Relaxed crystal structures

CdP2H4 (I-42d), relaxed in r2SCAN+rVV10:
{"group": "I-42d", "cell": {"a": 6.163, "c": 12.889}, "sites": [["Cd", "4a", 0, 0, 0], ["P", "8d", 0.2067, 0.25, 0.125], ["H", "16e", 0.3593, 0.3759, 0.0695]]}

Cd(OH)2·2H2O (C2/m), relaxed in r2SCAN+rVV10:
{"group": "C2/m", "cell": {"a": 6.514, "b": 8.405, "c": 3.298, "beta": 100.93}, "sites": [["Cd", "2a", 0, 0, 0], ["O", "4i", 0.2566, 0, 0.5573], ["O", "4g", 0, 0.2689, 0], ["H", "4i", 0.3584, 0, 0.3793], ["H", "8j", 0.1044, 0.3375, 0.1729]]}

Cd(OH)2·2H2O (C2/m), relaxed in r2SCAN+rVV10:
{"group": "C2/m", "cell": {"a": 11.263, "b": 3.491, "c": 4.714, "beta": 102.89}, "sites": [["Cd", "2a", 0, 0, 0], ["O", "4i", 0.1417, 0, 0.7074], ["O", "4i", 0.3976, 0, 0.7274], ["H", "4i", 0.3159, 0, 0.7653], ["H", "8j", 0.1266, 0.2179, 0.5666]]}

Mn(OH)2·2H2O (C2/m), relaxed in r2SCAN+rVV10:
{"group": "C2/m", "cell": {"a": 10.753, "b": 3.348, "c": 4.424, "beta": 100.05}, "sites": [["Mn", "2a", 0, 0, 0], ["O", "4i", 0.1279, 0, 0.7231], ["O", "4i", 0.4006, 0, 0.7372], ["H", "4i", 0.3161, 0, 0.7871], ["H", "8j", 0.1185, 0.2265, 0.5714]]}

Cd(OH)2·H2O (P21/m), relaxed in r2SCAN+rVV10:
{"group": "P2_1/m", "cell": {"a": 8.627, "b": 3.495, "c": 4.683, "beta": 99.11}, "sites": [["Cd", "2e", 0.1779, 0.25, 0.036], ["O", "2e", 0.95, 0.25, 0.226], ["O", "2e", 0.695, 0.25, 0.6995], ["O", "2e", 0.3677, 0.25, 0.7299], ["H", "2e", 0.9451, 0.25, 0.4306], ["H", "2e", 0.5903, 0.25, 0.7543], ["H", "4f", 0.3446, 0.0325, 0.5915]]}

Cd3(OH)6·2H2O (C2/m), relaxed in r2SCAN+rVV10:
{"group": "C2/m", "cell": {"a": 23.296, "b": 3.497, "c": 4.643, "beta": 96.64}, "sites": [["Cd", "2a", 0, 0, 0], ["Cd", "4i", 0.6309, 0, 0.0606], ["O", "4i", 0.5455, 0, 0.2614], ["O", "4i", 0.0855, 0, 0.8031], ["O", "4i", 0.1775, 0, 0.3179], ["O", "4i", 0.7024, 0, 0.7442], ["H", "4i", 0.5452, 0, 0.4692], ["H", "4i", 0.0877, 0, 0.5968], ["H", "4i", 0.2158, 0, 0.2513], ["H", "8j", 0.1934, 0.2827, 0.607]]}

Cd2P2O7 (C2/m), relaxed in r2SCAN+rVV10:
{"group": "C2/m", "cell": {"a": 6.809, "b": 8.867, "c": 4.586, "beta": 101.26}, "sites": [["Cd", "4g", 0, 0.3057, 0], ["P", "4i", 0.2147, 0, 0.413], ["O", "2c", 0, 0, 0.5], ["O", "4i", 0.3647, 0, 0.705], ["O", "8j", 0.2271, 0.1433, 0.2339]]}

Cd2P2O7 (C2/m), relaxed in r2SCAN+D4:
{"group": "C2/m", "cell": {"a": 6.808, "b": 8.874, "c": 4.592, "beta": 101.32}, "sites": [["Cd", "4g", 0, 0.3061, 0], ["P", "4i", 0.2143, 0, 0.4126], ["O", "2c", 0, 0, 0.5], ["O", "4i", 0.3646, 0, 0.704], ["O", "8j", 0.2265, 0.1431, 0.2336]]}

Cd3(OH)6·2H2O (C2/m), relaxed in r2SCAN+D4:
{"group": "C2/m", "cell": {"a": 11.191, "b": 3.517, "c": 10.619, "beta": 115.18}, "sites": [["Cd", "2a", 0, 0, 0], ["Cd", "4i", 0.4616, 0, 0.2619], ["O", "4i", 0.5941, 0, 0.1458], ["O", "4i", 0.8626, 0, 0.1173], ["O", "4i", 0.085, 0, 0.4054], ["O", "4i", 0.3386, 0, 0.3916], ["H", "4i", 0.6867, 0, 0.2074], ["H", "4i", 0.7681, 0, 0.064], ["H", "4i", 0.1622, 0, 0.3854], ["H", "8j", 0.3675, 0.2167, 0.4595]]}

Cd3(OH)6·2H2O (P2/m), relaxed in r2SCAN+rVV10:
{"group": "P2/m", "cell": {"a": 7.295, "b": 3.493, "c": 7.612, "beta": 94.21}, "sites": [["Cd", "1a", 0, 0, 0], ["Cd", "2n", 0.2711, 0.5, 0.7237], ["O", "2n", 0.2087, 0.5, 1.0134], ["O", "2m", 0.0748, 0, 0.7114], ["O", "2m", 0.4884, 0, 0.7378], ["O", "2n", 0.298, 0.5, 0.4193], ["H", "2n", 0.2771, 0.5, 0.1265], ["H", "2m", 0.9667, 0, 0.6309], ["H", "2m", 0.5491, 0, 0.8552], ["H", "4o", 0.3706, 0.2829, 0.3769]]}

Cd3(OH)6·2H2O (P-1), relaxed in r2SCAN+D4:
{"group": "P-1", "cell": {"a": 7.178, "b": 3.494, "c": 7.891, "alpha": 86.1, "beta": 92.43, "gamma": 85.6}, "sites": [["Cd", "1a", 0, 0, 0], ["Cd", "2i", 0.2732, 0.5276, 0.7241], ["O", "2i", 0.2155, 0.4751, 0.0089], ["O", "2i", 0.0739, 0.0632, 0.7217], ["O", "2i", 0.4949, 0.981, 0.734], ["O", "2i", 0.2869, 0.5683, 0.4273], ["H", "2i", 0.2933, 0.4982, 0.1093], ["H", "2i", 0.9645, 0.1422, 0.6484], ["H", "2i", 0.5499, 0.9645, 0.8484], ["H", "2i", 0.3415, 0.331, 0.3835], ["H", "2i", 0.3691, 0.7597, 0.3757]]}

Cd2(PO4)(OH) (P-1), relaxed in r2SCAN+rVV10:
{"group": "P-1", "cell": {"a": 5.948, "b": 6.054, "c": 6.66, "alpha": 99.87, "beta": 103.7, "gamma": 84.86}, "sites": [["Cd", "2i", 0.369, 0.2528, 0.4818], ["Cd", "2i", 0.0247, 0.7532, 0.1823], ["P", "2i", 0.823, 0.2635, 0.2742], ["O", "2i", 0.6032, 0.3993, 0.3222], ["O", "2i", 0.9389, 0.3893, 0.144], ["O", "2i", 0.0001, 0.2443, 0.4829], ["O", "2i", 0.758, 0.031, 0.1522], ["O", "2i", 0.3616, 0.9097, 0.2861], ["H", "2i", 0.4178, 0.9268, 0.1641]]}

Cd2(PO4)(OH) (Cc), relaxed in r2SCAN+rVV10:
{"group": "Cc", "cell": {"a": 7.183, "b": 8.773, "c": 7.462, "beta": 112.8}, "sites": [["Cd", "4a", 0.5, 0.0222, 0.5], ["Cd", "4a", -0.0527, 0.151, 0.3248], ["P", "4a", 0.0181, 0.1637, 0.7595], ["O", "4a", 0.1676, 0.0441, 0.8916], ["O", "4a", 0.8611, 0.0718, 0.5881], ["O", "4a", 0.4111, 0.2532, 0.3723], ["O", "4a", 0.6251, 0.2232, 0.1709], ["O", "4a", 0.5506, 0.1234, 0.7841], ["H", "4a", 0.6948, 0.152, 0.8326]]}

Cd2(PO4)(OH) (P21/m), relaxed in r2SCAN+rVV10:
{"group": "P2_1/m", "cell": {"a": 4.957, "b": 6.711, "c": 6.696, "beta": 103.13}, "sites": [["Cd", "2a", 0, 0, 0], ["Cd", "2e", 0.1141, 0.75, 0.5772], ["P", "2e", 0.4109, 0.25, 0.7327], ["O", "2e", 0.6466, 0.25, 0.9248], ["O", "2e", 0.5274, 0.25, 0.5398], ["O", "4f", 0.2121, 0.0678, 0.7224], ["O", "2e", 0.8489, 0.75, 0.7979], ["H", "2e", 0.6712, 0.75, 0.6975]]}
